Relaxed structures from a DFT study of the C vacancy at the Si core of the Lomer edge dislocation in SiC (F-43m)

They can include metastable forms and reference structures, such as a clean host or a free molecule. Learned potentials proposed many of the starting structures, and made any amorphous part.

The defect in the dipole's cell (C279Si280, charge +2), relaxed in r2SCAN:
559
Lattice="15.3561 -15.482 -1.5404 15.3562 15.482 1.5401 0 0 12.3218" pbc="T T T"
Si 15.317 -13.818 0.001
C 13.919 -12.652 0.001
C 16.977 -12.725 0.001
Si 15.747 -9.395 0.001
Si 18.829 -9.438 0.001
Si 12.735 -9.319 0.001
Si 9.728 -9.215 0.001
C 14.273 -8.263 0.001
C 17.313 -8.304 0.001
C 20.431 -8.35 0.001
C 8.185 -8.199 0
C 11.264 -8.205 0.002
Si 6.65 -5.189 -0.005
Si 9.715 -5.152 0.012
Si 12.731 -5.073 0.001
Si 15.729 -4.989 0.001
Si 18.819 -4.947 0.001
Si 21.965 -4.876 0.001
Si 25.121 -4.876 0.001
C 8.151 -4.149 0.011
C 11.183 -4.055 0.001
C 5.208 -4.048 -0.003
C 14.154 -3.905 0.001
C 17.209 -3.859 0.001
C 20.337 -3.79 0.001
C 26.753 -3.789 0.001
C 23.544 -3.691 0.001
Si 9.366 -1.057 0.006
Si 4.186 -0.673 -0.013
Si 12.202 -0.68 -0.003
Si 1.133 -0.579 -0.003
Si 15.248 -0.584 0
Si 18.353 -0.517 0
Si 28.737 -0.515 0
Si 21.55 -0.367 0.001
Si 25.539 -0.366 0
C 15.077 -14.906 1.54
Si 14.074 -11.563 1.541
Si 17.125 -11.629 1.54
C 18.764 -10.562 1.54
C 15.665 -10.489 1.541
C 12.676 -10.373 1.541
Si 8.186 -7.197 1.541
Si 11.267 -7.187 1.541
Si 14.284 -7.196 1.541
Si 17.324 -7.191 1.541
Si 20.434 -7.198 1.541
Si 23.543 -7.201 1.541
C 6.639 -6.182 1.541
C 9.72 -6.17 1.541
C 12.769 -6.116 1.541
C 15.783 -6.081 1.541
C 18.864 -6.073 1.541
C 21.987 -6.033 1.541
Si 5.286 -3.059 1.541
Si 8.109 -3.138 1.541
Si 11.109 -3.03 1.541
Si 14.032 -2.825 1.541
Si 17.092 -2.759 1.541
Si 20.254 -2.666 1.541
Si 26.836 -2.666 1.541
Si 23.544 -2.537 1.541
C 9.555 -2.054 1.541
C 12.414 -1.758 1.541
C 4.046 -1.741 1.541
C 15.449 -1.669 1.541
C 18.552 -1.612 1.541
C 28.546 -1.61 1.541
C 21.77 -1.481 1.541
C 25.323 -1.48 1.541
Si 10.13 1.449 1.541
Si 6.263 1.46 1.541
Si 3.055 1.602 1.541
Si 13.322 1.602 1.541
Si 16.414 1.661 1.541
Si 19.437 1.755 1.541
Si 27.651 1.757 1.541
Si 22.254 2.081 1.541
Si 24.833 2.082 1.541
C 8.177 2.409 1.541
C 4.795 2.652 1.541
C 11.584 2.657 1.541
C 14.756 2.758 1.541
C 17.812 2.829 1.541
C 20.7 3.045 1.541
C 26.387 3.046 1.541
C 23.543 3.319 1.541
Si 6.622 5.957 1.541
Si 9.749 5.952 1.541
Si 12.901 6.042 1.541
Si 15.982 6.084 1.541
Si 18.991 6.155 1.541
Si 22.001 6.265 1.541
C 8.187 7.115 1.541
C 11.297 7.13 1.541
C 14.417 7.179 1.541
C 17.457 7.218 1.542
C 20.46 7.27 1.54
Si 18.996 10.406 1.545
Si 12.911 10.535 1.541
Si 16.001 10.492 1.541
C 14.526 11.625 1.541
C 17.584 11.58 1.541
Si 15.315 -13.819 3.081
C 13.918 -12.652 3.08
C 16.975 -12.725 3.079
Si 15.746 -9.396 3.081
Si 18.829 -9.439 3.08
Si 12.735 -9.319 3.081
Si 9.728 -9.215 3.081
C 20.431 -8.35 3.081
C 14.273 -8.263 3.081
C 17.313 -8.304 3.081
C 8.185 -8.199 3.081
C 11.264 -8.205 3.08
Si 6.65 -5.189 3.087
Si 9.715 -5.152 3.07
Si 12.731 -5.073 3.081
Si 15.729 -4.99 3.081
Si 18.819 -4.947 3.081
Si 21.965 -4.876 3.081
Si 25.121 -4.876 3.081
C 8.151 -4.149 3.071
C 11.183 -4.055 3.081
C 5.208 -4.048 3.085
C 14.154 -3.905 3.081
C 17.209 -3.859 3.081
C 20.337 -3.79 3.081
C 26.753 -3.789 3.081
C 23.544 -3.691 3.081
Si 9.367 -1.057 3.076
Si 4.186 -0.673 3.095
Si 12.202 -0.68 3.085
Si 1.133 -0.579 3.085
Si 15.248 -0.584 3.082
Si 18.353 -0.517 3.081
Si 28.737 -0.515 3.082
Si 21.55 -0.367 3.081
Si 25.539 -0.366 3.081
C 5.905 0.354 3.058
C 10.451 0.383 3.08
C 2.814 0.513 3.079
C 13.565 0.518 3.081
C 16.658 0.576 3.081
C 19.758 0.672 3.081
C 27.331 0.672 3.081
C 22.725 1.066 3.081
C 24.363 1.066 3.081
Si 8.182 3.593 3.083
Si 4.913 3.77 3.079
Si 11.463 3.767 3.082
Si 14.605 3.852 3.081
Si 17.655 3.915 3.081
Si 20.607 4.094 3.081
Si 26.479 4.096 3.081
Si 23.543 4.281 3.081
C 6.597 4.789 3.081
C 9.773 4.784 3.082
C 12.967 4.922 3.081
C 16.065 4.993 3.081
C 19.053 5.105 3.081
C 22.012 5.265 3.081
C 25.073 5.266 3.081
Si 11.295 8.282 3.081
Si 14.405 8.289 3.081
Si 17.443 8.282 3.081
Si 20.458 8.281 3.081
C 9.744 9.449 3.081
C 12.867 9.409 3.081
C 15.949 9.402 3.081
C 18.962 9.366 3.081
Si 17.718 12.647 3.081
Si 14.648 12.722 3.081
C 16.313 13.818 3.081
Si 7.08 -0.977 3.216
C 15.068 -14.904 4.622
Si 14.073 -11.563 4.621
Si 17.123 -11.629 4.621
C 18.763 -10.563 4.618
C 15.664 -10.489 4.62
C 12.675 -10.373 4.621
Si 8.187 -7.194 4.622
Si 11.266 -7.183 4.617
Si 14.285 -7.196 4.621
Si 17.325 -7.192 4.621
Si 20.434 -7.199 4.621
Si 23.543 -7.201 4.621
C 6.64 -6.183 4.624
C 9.719 -6.163 4.612
C 12.771 -6.116 4.62
C 15.784 -6.082 4.621
C 18.864 -6.074 4.621
C 21.987 -6.033 4.621
Si 8.186 -3.182 4.635
Si 5.237 -3.016 4.639
Si 11.126 -3.019 4.624
Si 14.042 -2.823 4.623
Si 17.096 -2.759 4.622
Si 20.255 -2.666 4.622
Si 26.831 -2.666 4.622
Si 23.543 -2.536 4.621
C 6.765 -2.052 4.636
C 9.591 -2.048 4.62
C 3.932 -1.756 4.623
C 12.438 -1.758 4.622
C 15.459 -1.67 4.622
C 18.556 -1.612 4.621
C 28.531 -1.611 4.621
C 21.77 -1.481 4.621
C 25.318 -1.48 4.621
Si 10.136 1.442 4.628
Si 6.262 1.457 4.644
Si 3.05 1.6 4.622
Si 13.325 1.601 4.623
Si 16.416 1.661 4.622
Si 19.437 1.755 4.622
Si 27.65 1.757 4.621
Si 22.254 2.082 4.621
Si 24.832 2.082 4.621
C 8.176 2.41 4.624
C 4.792 2.649 4.613
C 11.587 2.656 4.621
C 14.758 2.758 4.621
C 17.813 2.829 4.621
C 20.7 3.045 4.621
C 26.387 3.046 4.621
C 23.543 3.319 4.621
Si 6.622 5.956 4.622
Si 9.75 5.953 4.622
Si 12.901 6.042 4.621
Si 15.982 6.084 4.621
Si 18.992 6.155 4.621
Si 22.001 6.265 4.622
C 8.187 7.115 4.622
C 11.298 7.131 4.621
C 14.418 7.179 4.621
C 17.457 7.218 4.621
C 20.46 7.27 4.622
Si 18.996 10.406 4.617
Si 12.911 10.535 4.621
Si 16.001 10.492 4.621
C 14.526 11.625 4.621
C 17.584 11.58 4.622
Si 15.312 -13.817 6.162
C 16.969 -12.722 6.162
C 13.915 -12.65 6.162
Si 15.747 -9.396 6.161
Si 18.83 -9.441 6.162
Si 12.734 -9.318 6.16
Si 9.728 -9.213 6.162
C 20.431 -8.351 6.162
C 14.273 -8.263 6.161
C 17.314 -8.306 6.161
C 8.186 -8.197 6.162
C 11.263 -8.202 6.158
Si 6.646 -5.171 6.164
Si 9.725 -5.165 6.162
Si 12.735 -5.073 6.161
Si 15.732 -4.99 6.162
Si 18.82 -4.947 6.162
Si 21.965 -4.876 6.162
Si 25.12 -4.876 6.162
C 8.182 -4.179 6.163
C 5.179 -4.062 6.163
C 11.19 -4.058 6.161
C 14.16 -3.906 6.162
C 17.212 -3.86 6.162
C 20.337 -3.79 6.162
C 26.749 -3.79 6.161
C 23.543 -3.691 6.162
Si 7.043 -1.023 6.188
Si 9.342 -1.036 6.169
Si 4.172 -0.671 6.167
Si 12.202 -0.675 6.164
Si 1.121 -0.58 6.163
Si 15.251 -0.583 6.162
Si 18.355 -0.517 6.162
Si 28.73 -0.515 6.162
Si 21.55 -0.366 6.162
Si 25.536 -0.366 6.162
C 5.901 0.382 6.163
C 10.473 0.379 6.162
C 2.801 0.518 6.162
C 13.573 0.517 6.162
C 16.662 0.577 6.162
C 19.76 0.672 6.162
C 27.327 0.673 6.162
C 22.725 1.067 6.162
C 24.362 1.067 6.162
Si 8.184 3.591 6.165
Si 4.912 3.768 6.162
Si 11.465 3.766 6.162
Si 14.606 3.852 6.162
Si 17.656 3.915 6.162
Si 20.608 4.094 6.162
Si 26.478 4.096 6.161
Si 23.543 4.282 6.162
C 6.596 4.788 6.162
C 9.775 4.785 6.161
C 12.968 4.922 6.161
C 16.066 4.993 6.161
C 19.053 5.105 6.162
C 22.012 5.266 6.162
C 25.073 5.267 6.162
Si 11.294 8.282 6.162
Si 14.405 8.29 6.161
Si 17.444 8.285 6.159
Si 20.458 8.284 6.162
C 9.743 9.449 6.162
C 12.866 9.409 6.161
C 15.948 9.402 6.161
C 18.963 9.369 6.158
Si 14.634 12.725 6.163
Si 17.685 12.662 6.167
C 16.271 13.814 6.162
C 15.068 -14.904 7.702
Si 14.072 -11.562 7.702
Si 17.123 -11.629 7.703
C 18.763 -10.563 7.705
C 15.664 -10.488 7.703
C 12.674 -10.37 7.702
Si 8.187 -7.19 7.702
Si 11.271 -7.188 7.702
Si 14.286 -7.196 7.702
Si 17.325 -7.192 7.702
Si 20.434 -7.199 7.702
Si 23.542 -7.201 7.702
C 6.639 -6.18 7.702
C 9.729 -6.175 7.702
C 12.773 -6.116 7.702
C 15.785 -6.082 7.702
C 18.865 -6.074 7.702
C 21.987 -6.033 7.702
Si 8.188 -3.179 7.702
Si 5.243 -3.019 7.702
Si 11.128 -3.018 7.702
Si 14.043 -2.823 7.702
Si 17.097 -2.759 7.702
Si 20.256 -2.666 7.702
Si 26.829 -2.666 7.702
Si 23.542 -2.536 7.702
C 6.768 -2.055 7.702
C 9.602 -2.052 7.702
C 3.931 -1.757 7.702
C 12.443 -1.758 7.702
C 15.462 -1.67 7.702
C 18.557 -1.612 7.702
C 28.529 -1.611 7.702
C 21.77 -1.481 7.702
C 25.316 -1.48 7.702
Si 10.14 1.443 7.702
Si 6.242 1.455 7.702
Si 3.046 1.605 7.702
Si 13.328 1.601 7.702
Si 16.417 1.662 7.702
Si 19.438 1.755 7.702
Si 27.648 1.758 7.702
Si 22.254 2.082 7.702
Si 24.832 2.083 7.702
C 8.181 2.413 7.702
C 4.783 2.659 7.702
C 11.591 2.658 7.702
C 14.76 2.759 7.702
C 17.814 2.829 7.702
C 20.7 3.046 7.702
C 26.386 3.047 7.702
C 23.543 3.32 7.702
Si 6.621 5.955 7.702
Si 9.75 5.952 7.702
Si 12.901 6.042 7.702
Si 15.982 6.085 7.701
Si 18.992 6.157 7.702
Si 22.001 6.268 7.702
C 8.186 7.115 7.702
C 11.298 7.131 7.702
C 14.417 7.179 7.701
C 17.457 7.22 7.7
C 20.46 7.272 7.702
Si 18.992 10.406 7.704
Si 12.908 10.535 7.702
Si 15.996 10.492 7.703
C 14.518 11.623 7.702
C 17.569 11.576 7.702
Si 15.314 -13.818 9.242
C 13.918 -12.651 9.243
C 16.974 -12.725 9.244
Si 15.746 -9.395 9.243
Si 18.829 -9.439 9.243
Si 12.734 -9.318 9.244
Si 9.728 -9.213 9.242
C 20.431 -8.35 9.242
C 14.273 -8.263 9.243
C 17.313 -8.304 9.243
C 8.186 -8.197 9.242
C 11.263 -8.202 9.246
Si 6.646 -5.171 9.24
Si 9.725 -5.165 9.241
Si 12.734 -5.073 9.242
Si 15.732 -4.99 9.242
Si 18.82 -4.947 9.242
Si 21.965 -4.876 9.242
Si 25.12 -4.876 9.242
C 8.182 -4.179 9.241
C 5.179 -4.062 9.241
C 11.19 -4.057 9.243
C 14.16 -3.906 9.242
C 17.212 -3.86 9.242
C 20.337 -3.79 9.242
C 26.749 -3.79 9.242
C 23.543 -3.691 9.242
Si 7.043 -1.023 9.217
Si 9.342 -1.036 9.235
Si 4.172 -0.671 9.237
Si 12.202 -0.675 9.24
Si 1.121 -0.58 9.241
Si 15.251 -0.583 9.241
Si 18.355 -0.517 9.242
Si 28.73 -0.515 9.242
Si 21.55 -0.366 9.242
Si 25.536 -0.366 9.242
C 5.901 0.382 9.241
C 10.473 0.379 9.242
C 2.801 0.518 9.242
C 13.573 0.517 9.242
C 16.662 0.577 9.242
C 19.76 0.672 9.242
C 27.327 0.673 9.242
C 22.725 1.066 9.242
C 24.362 1.067 9.242
Si 8.184 3.592 9.239
Si 4.912 3.768 9.242
Si 11.465 3.767 9.242
Si 14.607 3.853 9.242
Si 17.656 3.916 9.242
Si 20.608 4.095 9.242
Si 26.478 4.097 9.242
Si 23.543 4.283 9.242
C 6.596 4.788 9.242
C 9.775 4.785 9.243
C 12.968 4.923 9.243
C 16.066 4.995 9.242
C 19.053 5.106 9.242
C 22.012 5.267 9.242
C 25.073 5.268 9.242
Si 11.294 8.282 9.242
Si 14.403 8.289 9.242
Si 17.441 8.284 9.242
Si 20.456 8.288 9.242
C 9.742 9.449 9.242
C 12.864 9.408 9.242
C 15.944 9.4 9.242
C 18.954 9.363 9.242
Si 14.631 12.724 9.242
Si 17.684 12.661 9.242
C 16.268 13.813 9.242
C 15.076 -14.906 10.783
Si 14.074 -11.563 10.783
Si 17.125 -11.629 10.783
C 18.764 -10.562 10.783
C 15.665 -10.489 10.783
C 12.676 -10.373 10.783
Si 8.187 -7.194 10.782
Si 11.266 -7.183 10.787
Si 14.285 -7.196 10.783
Si 17.324 -7.191 10.783
Si 20.434 -7.198 10.782
Si 23.543 -7.201 10.782
C 6.64 -6.183 10.779
C 9.719 -6.163 10.791
C 12.77 -6.115 10.784
C 15.783 -6.081 10.783
C 18.865 -6.073 10.782
C 21.987 -6.033 10.782
Si 8.186 -3.182 10.769
Si 5.237 -3.016 10.765
Si 11.126 -3.018 10.78
Si 14.042 -2.823 10.781
Si 17.096 -2.759 10.782
Si 20.255 -2.666 10.782
Si 26.831 -2.666 10.782
Si 23.543 -2.536 10.782
C 6.765 -2.052 10.769
C 9.591 -2.048 10.784
C 3.932 -1.756 10.781
C 12.438 -1.758 10.781
C 15.459 -1.67 10.782
C 18.556 -1.612 10.782
C 28.531 -1.611 10.782
C 21.77 -1.481 10.782
C 25.318 -1.48 10.782
Si 10.136 1.443 10.776
Si 6.262 1.457 10.76
Si 3.05 1.6 10.782
Si 13.325 1.601 10.78
Si 16.416 1.661 10.782
Si 19.437 1.755 10.782
Si 27.649 1.757 10.782
Si 22.254 2.082 10.782
Si 24.833 2.082 10.782
C 8.176 2.41 10.78
C 4.792 2.649 10.791
C 11.587 2.657 10.783
C 14.758 2.759 10.783
C 17.813 2.829 10.782
C 20.7 3.046 10.782
C 26.387 3.047 10.782
C 23.543 3.32 10.782
Si 6.622 5.956 10.782
Si 9.75 5.953 10.782
Si 12.901 6.042 10.783
Si 15.982 6.086 10.783
Si 18.992 6.157 10.782
Si 22.001 6.268 10.782
C 8.186 7.115 10.782
C 11.297 7.131 10.783
C 14.417 7.179 10.783
C 17.457 7.22 10.784
C 20.46 7.272 10.782
Si 18.992 10.406 10.781
Si 12.908 10.535 10.782
Si 15.996 10.492 10.782
C 14.518 11.623 10.783
C 17.569 11.576 10.782
Si 7.08 -0.978 12.19
C 5.905 0.354 12.347
C 10.451 0.383 12.324
C 2.814 0.513 12.325
C 13.565 0.518 12.323
C 16.658 0.577 12.323
C 19.758 0.672 12.323
C 27.331 0.672 12.323
C 22.725 1.066 12.322
C 24.363 1.066 12.322
Si 8.182 3.593 12.321
Si 4.913 3.77 12.325
Si 11.463 3.767 12.322
Si 14.605 3.852 12.323
Si 17.655 3.915 12.322
Si 20.607 4.094 12.322
Si 26.478 4.096 12.322
Si 23.543 4.282 12.322
C 6.597 4.789 12.323
C 9.773 4.784 12.323
C 12.967 4.922 12.323
C 16.065 4.993 12.323
C 19.052 5.105 12.322
C 22.012 5.266 12.322
C 25.073 5.267 12.322
Si 11.294 8.282 12.323
Si 14.405 8.29 12.323
Si 17.444 8.285 12.325
Si 20.457 8.284 12.322
C 9.743 9.449 12.323
C 12.866 9.409 12.323
C 15.948 9.402 12.324
C 18.963 9.369 12.326
Si 14.634 12.725 12.321
Si 17.685 12.662 12.318
C 16.271 13.814 12.322
